Relaxed crystal structures

La3VO6 (Cmc21), relaxed in r2SCAN:
{"group": "Cmc2_1", "cell": {"a": 9.419, "b": 11.839, "c": 5.735}, "sites": [["La", "4a", 0, 0.1051, 0], ["La", "8b", 0.1944, 0.3929, 0.0364], ["V", "4a", 0, 0.3072, 0.5746], ["O", "4a", 0, 0.2859, 0.245], ["O", "4a", 0, 0.4524, 0.7161], ["O", "8b", 0.1517, 0.2394, 0.7415], ["O", "8b", 0.1592, 0.0118, 0.271]]}

Tb3CoO6 (Cmc21), relaxed in r2SCAN:
{"group": "Cmc2_1", "cell": {"a": 8.884, "b": 11.109, "c": 5.431}, "sites": [["Tb", "4a", 0, 0.1027, 0], ["Tb", "8b", 0.1957, 0.3918, 0.0515], ["Co", "4a", 0, 0.3146, 0.5789], ["O", "4a", 0, 0.2829, 0.2509], ["O", "4a", 0, 0.4597, 0.7429], ["O", "8b", 0.1564, 0.2375, 0.7644], ["O", "8b", 0.1605, 0.0163, 0.2778]]}

Gd3VO6 (Cmc21), relaxed in r2SCAN:
{"group": "Cmc2_1", "cell": {"a": 8.985, "b": 11.263, "c": 5.526}, "sites": [["Gd", "4a", 0, 0.103, 0], ["Gd", "8b", 0.1931, 0.3946, 0.0441], ["V", "4a", 0, 0.3062, 0.5777], ["O", "4a", 0, 0.2845, 0.2377], ["O", "4a", 0, 0.4581, 0.7326], ["O", "8b", 0.1571, 0.2369, 0.7564], ["O", "8b", 0.1601, 0.0155, 0.273]]}
